Crystal record: Zn3Ru2OsF18 (P3)

This crystal was built from ZnOsF6 (R-3; itself a constructed crystal) by rearranging the Zn and Os atoms into a pattern of space group P3, then replacing 66.7% of the Os by Ru in an ordered pattern.

Method
The geometry is from PBEsol (GPAW, 600 eV cutoff) under symmetry constraints. Values from the machine-learned potential SevenNet-0 follow a separate relaxation.

Computing times, on virtual CPUs of a shared Intel Xeon server
Method | k-points | One run
PBEsol (GPAW) | 5×5×2 | 18 min on 8 CPUs
SevenNet-0 | n/a | under 1 s on 1 CPU
One run is the wall time to compute the 24-atom cell from scratch, at fixed geometry with those k-points, plus any analysis of its bands, orbitals and charges, which differs between methods.

PBEsol often misses the gap of magnetic compounds like this one. The spins were started parallel, and another order may lie lower.

Properties
Property | PBEsol | SevenNet-0
Formation energy (eV/atom) | −1.838 | −1.841
Spin moment per atom (μB) | 0.25 | n/a
Volume per atom (Å³) | 12.88 | 13.86
Bulk modulus (GPa) | n/a | 19

It has no band gap in PBEsol. The hybrid HSE06 in the program VASP has no result, as it failed a test of convergence.

Stability
At 0 K, SevenNet-0 finds no imaginary vibration at the zone centre. Its PBEsol energy of mixing from ZnOsF6 and ZnRuF6 in the P3 structure is +9 meV/atom.

Structure
data_Zn3Ru2OsF18
_symmetry_space_group_name_H-M 'P3'
_symmetry_Int_Tables_number 143
_cell_length_a 5.14
_cell_length_b 5.14
_cell_length_c 13.505
_cell_angle_alpha 90
_cell_angle_beta 90
_cell_angle_gamma 120
loop_
_atom_site_label
_atom_site_fract_x
_atom_site_fract_y
_atom_site_fract_z
F1 0.3345 0.328 0.4174
F2 0.2922 0.3312 0.7521
F3 0.0171 0.6375 0.0845
F4 0.0033 0.3792 0.5917
F5 0.3283 0.0401 0.9143
F6 0.0482 0.3446 0.2452
Zn1 0.6667 0.3333 0.0082
Zn2 0 0 0.3546
Ru1 0.3333 0.6667 0.6645
Zn3 0.6667 0.3333 0.4824
Os1 0 0 0.8341
Ru2 0.3333 0.6667 0.1702